Relaxed point defects in Ag5InGa24Se40 (P1)

Each is one defect in a periodic cell, named by the atoms that it adds and removes. Nearby atoms may have rearranged, and its site needn't be the most stable one. Unless it was free, the lattice is the bulk crystal's, which may come from another functional.

In in place of one Ag atom (Ag9Ga48In3Se80, charge +2), loosely relaxed in r2SCAN+rVV10:
140
Lattice="1.2173 11.1789 -0.0015 3.1764 -0.3556 11.8121 22.1906 -5.23 -11.8002" pbc="T T T"
Se 20.779 -0.784 -10.695
Se 21.399 4.753 -10.714
Ga 21.82 -2.323 -9.26
Ga 22.52 3.194 -9.232
Se 17.739 -0.491 -8.804
Se 18.362 5.094 -8.812
Se 20.026 -3.642 -8.183
Se 20.643 1.961 -8.206
Se 23.112 -0.946 -7.676
Ga 16.116 1.021 -7.737
Ga 16.73 6.609 -7.744
Se 23.728 4.656 -7.647
Ga 18.531 -1.997 -7.112
Ga 19.147 3.591 -7.11
Se 14.574 -0.222 -6.455
Ga 21.527 0.474 -6.492
Se 15.189 5.363 -6.462
Ga 22.137 6.065 -6.472
Se 16.699 -3.172 -6.056
Se 17.315 2.417 -6.051
Ga 12.897 1.288 -5.658
Ga 13.51 6.873 -5.662
Se 19.792 -0.793 -5.358
Se 20.395 4.799 -5.35
Se 11.133 -0.049 -4.763
Se 22.668 1.73 -4.761
Se 11.744 5.54 -4.764
Se 22.075 -3.841 -4.744
Ga 18.265 0.922 -4.378
Ga 18.866 6.516 -4.379
Se 13.608 -2.884 -4.065
Se 14.214 2.709 -4.066
Ag 9.63 1.703 -3.53
Ag 10.24 7.287 -3.526
Se 16.463 -0.425 -3.438
Se 17.073 5.161 -3.439
Ga 24.362 5.781 -3.159
Ga 23.784 0.239 -3.099
Se 18.973 -3.289 -2.982
Ga 12.006 -1.35 -3.003
Se 19.588 2.284 -2.969
Ga 12.613 4.242 -3
Se 22.024 -1.174 -2.403
Ga 14.998 1.208 -2.355
Se 22.576 4.458 -2.409
Ga 15.607 6.794 -2.354
Se 7.637 0.492 -2.324
Se 8.239 6.08 -2.329
Se 24.48 -3.928 -1.761
Se 25.128 1.708 -1.825
Ga 17.459 -1.923 -1.725
Se 11.054 2.983 -1.731
Ga 18.068 3.658 -1.727
Se 11.669 8.568 -1.732
Se 13.157 0.034 -1.303
Se 13.763 5.625 -1.3
Ag 20.424 0.536 -1.197
Ag 20.984 6.158 -1.194
Ga 8.778 -1.112 -0.942
Ga 9.38 4.482 -0.941
Ga 23.476 3.036 -0.696
Se 15.645 -3.188 -0.641
Se 16.253 2.398 -0.641
Ga 22.845 -2.461 -0.55
Se 4.634 1.018 -0.515
Se 5.202 6.651 -0.533
Se 18.488 -0.695 0.018
Se 7.602 3.156 -0.021
Se 19.079 4.891 0.021
In 26.567 5.592 0.007
Se 8.222 8.731 -0.03
Ga 14.159 -1.475 0.338
Ga 14.769 4.113 0.337
Se 21.267 -3.815 0.576
Se 21.905 1.797 0.567
Ga 3.117 2.51 0.566
Se 10.061 0.314 0.678
Se 10.671 5.902 0.678
Ga 3.681 8.003 0.717
Ag 5.571 -0.694 1.23
Ag 6.14 4.925 1.204
Se 12.947 2.779 1.301
Se 13.554 8.367 1.299
Ga 19.616 -2.298 1.415
Ga 20.232 3.294 1.401
Ga 8.5 1.869 1.735
Ga 9.104 7.449 1.737
Se 15.452 -0.12 1.782
Se 1.292 1.293 1.792
Se 16.058 5.471 1.781
Se 1.915 6.832 1.858
Se 17.844 -3.618 2.306
Se 18.463 1.974 2.302
Ga 10.887 -1.187 2.378
Se 4.078 3.77 2.377
Ga 11.497 4.403 2.379
Se 4.715 9.376 2.396
Se 6.906 0.642 3.043
Ga 13.953 1.265 3.006
Se 7.5 6.222 3.035
Ga 14.562 6.857 3.005
Se 9.627 3.253 3.437
Se 10.231 8.842 3.434
Ag 16.344 -1.863 3.543
Ag 16.955 3.725 3.538
Ga 5.292 2.23 3.709
Ga 5.894 7.811 3.724
Se 12.113 0.018 4.099
Se 12.724 5.61 4.097
Se 3.471 0.868 4.73
Se 14.961 2.522 4.739
Se 4.083 6.428 4.739
Se 15.568 8.11 4.743
Ga 10.644 1.731 5.062
Ga 11.252 7.323 5.056
Se 6.522 3.56 5.43
Se 7.137 9.14 5.429
In 1.903 2.61 5.895
In 2.501 8.16 5.891
Se 8.806 0.406 6.038
Se 9.421 5.993 6.032
Ga 4.41 -0.483 6.506
Se 11.949 3.085 6.495
Ga 5.015 5.103 6.534
Se 12.549 8.671 6.502
Ga 7.376 2.02 7.143
Ga 7.976 7.586 7.139
Ga 9.855 -1.113 7.726
Se 3.26 3.901 7.715
Ga 10.462 4.465 7.723
Se 3.875 9.493 7.689
Se 5.486 0.851 8.213
Se 6.108 6.431 8.228
Se 8.635 3.22 8.816
Se 9.229 8.81 8.814
Ga 6.548 -0.7 9.846
Ga 7.113 4.839 9.892
Se 5.307 3.492 10.651
Se 5.934 9.109 10.711
Ag 3.783 5.264 11.771
